Relaxed structures: CdY on amorphous HfSiO4

The learned potential PET-MAD made the oxide and the electrode by melting and quenching. DFT then relaxed the atoms toward forces of 0.1 eV/Å.

A periodic stack of oxide and electrode (Cd22Hf19O76Si19Y22), relaxed in r2SCAN:
158
Lattice="10.5 0 0 0 10.5 0 0 0 26.2002" pbc="T T T"
Si 9.375 6.636 0.013
Si 1.924 6.977 0.009
O 9.039 8.229 0.431
O 4.108 0.002 0.53
Hf 6.222 3.042 0.477
O 5.288 6.554 0.459
O 9.308 0.642 0.625
O 1.953 8.357 0.973
O 6.127 9.079 1.006
O 4.194 4.143 1.078
Hf 2.162 0.11 1.266
O 6.383 1.263 1.337
O 2.231 6.002 1.521
O 9.032 5.974 1.483
Si 5.44 10.491 1.524
Si 5.619 7.628 1.623
O 0.398 3.832 1.786
O 2.56 1.865 2.011
Hf 2.302 3.823 2.114
Si 9.32 0.659 2.227
O 6.79 3.985 2.348
Hf 9.102 4.038 2.507
O 6.856 7.19 2.547
O 4.312 7.918 2.523
Hf 8.641 7.909 2.528
O 0.394 0.258 2.628
O 8.477 9.866 2.743
O 8.913 2.086 2.825
Hf 2.321 7.452 2.876
O 5.058 10.431 3.069
O 2.432 9.496 3.275
O 0.241 7.541 3.398
Si 5.919 4.116 3.754
O 4.97 5.477 3.759
O 4.931 2.829 4.013
O 2.198 4.24 4.051
O 9.596 4.799 4.267
Hf 1.217 0.169 4.548
Hf 4.291 9.337 4.454
O 8.618 7.994 4.685
O 0.881 2.064 4.784
O 3.255 7.243 4.755
Si 10.204 7.783 4.928
O 6.924 4.237 4.986
Si 4.723 6.474 5.042
O 5.627 7.868 5.107
O 3.061 0.326 5.278
Si 1.685 3.357 5.311
O 0.453 9.067 5.583
Hf 4.547 1.813 5.651
O 5.532 10.478 5.71
Si 9.857 5.055 5.851
O 10.477 6.603 5.991
Y 7.216 9.133 6.158
O 2.865 2.898 6.337
O 0.647 4.134 6.337
O 5.015 5.659 6.391
O 8.626 4.933 6.836
O 5.783 2.65 6.936
Hf 6.655 4.565 6.978
Cd 9.239 0.914 7.698
Y 0.105 8.507 7.922
Y 1.603 3.11 8.526
Cd 2.209 0.009 8.89
Cd 7.686 7.664 8.9
Y 6.031 1.886 8.962
Cd 1.904 6.273 8.99
Cd 4.302 4.642 9.15
Cd 8.918 3.269 9.412
Y 4.504 7.935 9.516
Cd 9.836 5.979 10.126
Cd 6.861 9.868 10.636
Y 6.735 5.174 10.76
Y 10.005 0.574 10.865
Cd 1.417 8.331 11.197
Y 3.731 0.173 11.586
Cd 7.331 2.203 11.716
Y 2.844 5.3 11.828
Cd 5.432 7.961 12.341
Y 8.633 7.748 12.405
Y 9.764 3.973 12.617
Cd 4.749 2.945 12.843
Cd 1.778 2.188 12.877
Cd 0.5 9.855 13.592
Y 7.03 0.001 13.664
Cd 0.537 6.601 13.86
Y 5.583 5.574 14.179
Y 3.112 8.155 14.361
Cd 7.34 2.993 14.681
Y 3.824 1.047 15.209
Y 2.261 4.283 15.213
Y 10.256 1.812 15.476
Cd 6.152 8.315 15.597
Y 8.816 5.513 15.771
Y 9.212 9.009 16.113
Cd 1.65 9.812 16.617
Cd 7.001 0.657 16.702
Cd 4.017 6.441 16.784
Cd 0.997 6.92 16.94
Y 5.239 3.323 17.18
Si 2.298 1.836 17.512
Cd 0.278 4.116 17.663
Y 4.473 10.005 18.271
Y 8.909 1.828 18.949
O 1.924 1.804 19.202
O 5.098 3.716 19.169
O 3.591 8.784 20.04
O 4.944 0.63 20.107
O 7.402 2.375 20.337
O 1.861 6.485 20.529
Hf 5.363 2.582 20.674
Si 3.164 7.426 20.817
O 9.898 1.728 20.918
O 4.508 6.514 20.878
Hf 1.429 1.935 21.109
O 1.296 3.914 21.253
O 1.84 10.303 21.498
Si 1.138 5.462 21.641
Hf 3.917 10.329 21.666
O 3.529 1.865 21.843
O 10.09 5.88 21.898
O 4.532 4.133 22.031
O 6.715 5.474 22.108
Si 5.121 5.639 22.109
O 7.888 10.434 22.074
Hf 8.211 1.892 22.194
O 2.827 7.999 22.37
O 6.29 2.33 22.588
O 7.851 7.829 22.68
O 5.501 9.357 22.653
Si 7.134 9.234 22.828
Hf 8.429 5.919 22.965
O 1.952 5.684 23.051
O 1.005 1.317 23.291
O 8.712 3.708 23.437
O 4.528 6.413 23.448
Hf 1.447 9.717 23.383
Hf 4.527 2.706 23.65
Si 2.945 6.806 23.66
O 3.293 10.164 23.828
O 10.181 9.277 24.147
O 8.698 1.379 24.315
O 7.073 9.64 24.479
Hf 5.063 10.427 24.598
Si 1.359 1.994 24.735
O 2.771 2.742 24.696
O 2.19 7.867 24.702
Si 9.049 2.906 24.84
O 8.539 6.158 24.945
O 5.363 4.338 25.121
O 5.538 1.787 25.232
O 0.139 2.978 25.188
Hf 8.871 9.992 25.321
O 3.079 5.904 25.435
O 1.418 0.639 25.704
O 0.434 6.445 25.894
O 8.141 3.347 26.132
Si 4.458 5.265 26.099

A periodic stack of oxide and electrode (Cd22Hf19O76Si19Y22), relaxed in r2SCAN:
158
Lattice="10.5 0 0 0 10.5 0 0 0 25.8047" pbc="T T T"
O 9.329 3.421 0.041
Hf 1.443 9.067 0.026
Si 8.584 8.723 0.149
O 3.711 9.702 0.083
O 8.218 10.33 0.313
O 1.675 2.786 0.358
Hf 7.538 3.982 0.625
O 5.454 7.464 0.795
O 4.01 1.627 0.99
O 1.028 0.093 1.088
Hf 0.168 4.236 1.164
O 2.536 7.842 1.419
O 7.024 2.07 1.477
O 8.394 7.882 1.487
Si 7.425 0.481 1.563
O 8.79 4.938 1.92
Hf 4.559 8.864 1.863
O 5.994 10.295 1.91
Hf 1.983 1.569 1.97
O 5.679 4.284 1.986
O 0.557 6.275 2.399
Hf 5.14 2.387 2.581
O 0.396 2.773 2.653
Si 1.956 7.062 2.739
O 3.195 10.245 2.72
O 8.425 0.311 2.846
Hf 8.982 6.62 2.989
O 3.246 2.951 3.069
O 3.135 6.098 3.305
Hf 5.159 5.668 3.492
O 7.02 6.361 3.62
O 5.066 7.971 3.592
O 1.627 8.342 3.792
Si 2.305 9.841 4.016
O 1.395 0.721 4.059
O 8.615 8.425 4.138
O 4.82 1.395 4.328
Si 8.424 10.027 4.253
O 8.385 2.826 4.453
O 5.732 3.767 4.479
Hf 10.294 2.128 4.584
O 9.396 5.649 4.707
Hf 6.682 7.877 5.07
O 6.994 10.025 5.059
O 9.459 0.32 5.209
Hf 3.282 2.772 5.152
Si 7.077 3.217 5.314
O 1.307 3.289 5.288
O 3.259 9.65 5.315
O 5.128 6.346 5.564
Hf 5.111 0.329 6.074
Hf 3.594 7.745 6.105
O 3.46 4.374 6.244
Si 8.712 5.608 6.167
O 6.611 1.967 6.257
O 7.458 4.473 6.318
O 7.842 6.962 6.432
O 5.425 8.776 6.465
O 3.521 1.497 6.674
O 1.966 6.766 6.72
Hf 1.366 4.839 6.765
Y 8.333 0.753 7.195
O 9.928 5.297 7.17
Y 5.217 5.049 7.44
Cd 0.113 2.327 8.375
Cd 9.097 8.248 8.487
Y 2.968 0.945 8.748
Y 5.516 8.676 8.743
Y 2.027 7.539 8.91
Cd 6.016 1.137 9.366
Cd 2.257 4.322 9.429
Cd 7.373 6.16 10.003
Cd 10.073 5.257 10.07
Cd 8.241 2.908 10.25
Y 8.882 10.415 10.526
Cd 4.211 2.95 10.901
Y 4.569 5.988 10.963
Cd 3.591 9.024 11.186
Y 0.68 2.538 11.601
Cd 9.187 7.543 11.842
Cd 6.498 8.847 12.137
Y 1.496 6.314 12.39
Cd 0.946 9.607 12.534
Y 6.155 1.407 12.587
Cd 3.107 0.947 12.774
Y 8.293 4.649 12.853
Cd 6.012 6.533 13.934
Y 9.158 0.62 13.979
Y 3.855 4.148 14.018
Cd 0.45 4.008 14.35
Y 3.528 8.546 14.415
Y 10.209 7.618 14.781
Cd 6.906 9.092 15.133
Cd 4.525 1.167 15.336
Y 1.565 1.337 15.528
Cd 6.668 3.997 15.516
Cd 7.075 1.232 16.324
Y 1.828 5.347 16.649
Cd 4.656 6.682 16.804
Y 9.381 3.067 16.862
Y 7.642 6.605 16.892
Cd 1.79 8.49 17.073
Y 9.435 9.943 17.398
Y 4.87 9.699 17.747
Y 4.687 3.297 17.979
Cd 2.077 0.578 18.451
O 2.821 4.421 18.506
O 0.302 4.746 18.695
O 8.462 6.264 19.127
O 8.533 3.599 19.227
O 8.002 9.277 19.213
Si 9.375 4.98 19.502
Si 1.719 4.658 19.639
O 5.687 0.059 19.69
O 5.971 2.882 19.829
Si 7.235 10.39 20.147
O 8.06 1.261 20.242
Si 7.506 2.792 20.271
O 1.884 6.112 20.309
Hf 4.266 1.393 20.502
Hf 7.512 7.614 20.451
O 1.576 3.533 20.773
O 9.832 5.001 21.026
O 5.951 6.907 21.408
O 7.247 9.514 21.55
O 2.158 1.195 21.632
O 8.956 7.314 21.732
O 2.315 8.308 21.67
O 7.809 3.374 21.751
Si 2.128 6.733 21.789
O 3.833 2.988 21.956
Si 2.193 2.769 22.057
O 5.87 1.297 22.344
Si 9.746 6.02 22.282
O 3.517 6.044 22.354
Si 5.113 6.2 22.596
Hf 2.864 9.978 22.552
O 0.79 6.336 22.695
O 5.881 4.722 22.755
Si 7.465 4.22 23.082
O 4.689 9.336 23.117
O 8.696 5.258 23.309
Hf 6.333 10.146 23.331
O 1.573 3.295 23.449
Hf 5.012 2.701 23.64
O 5.332 6.908 24.02
O 1.684 9.697 24.045
O 3.516 1.246 24.117
O 7.005 3.279 24.343
O 3.774 3.858 24.741
Si 2.16 3.794 24.927
O 7.334 8.326 24.863
O 5.769 0.845 24.965
Si 6.298 7.049 25.302
O 10.071 8.501 25.417
Si 4.21 0.666 25.472
O 1.344 5.073 25.513
O 7.11 5.704 25.552
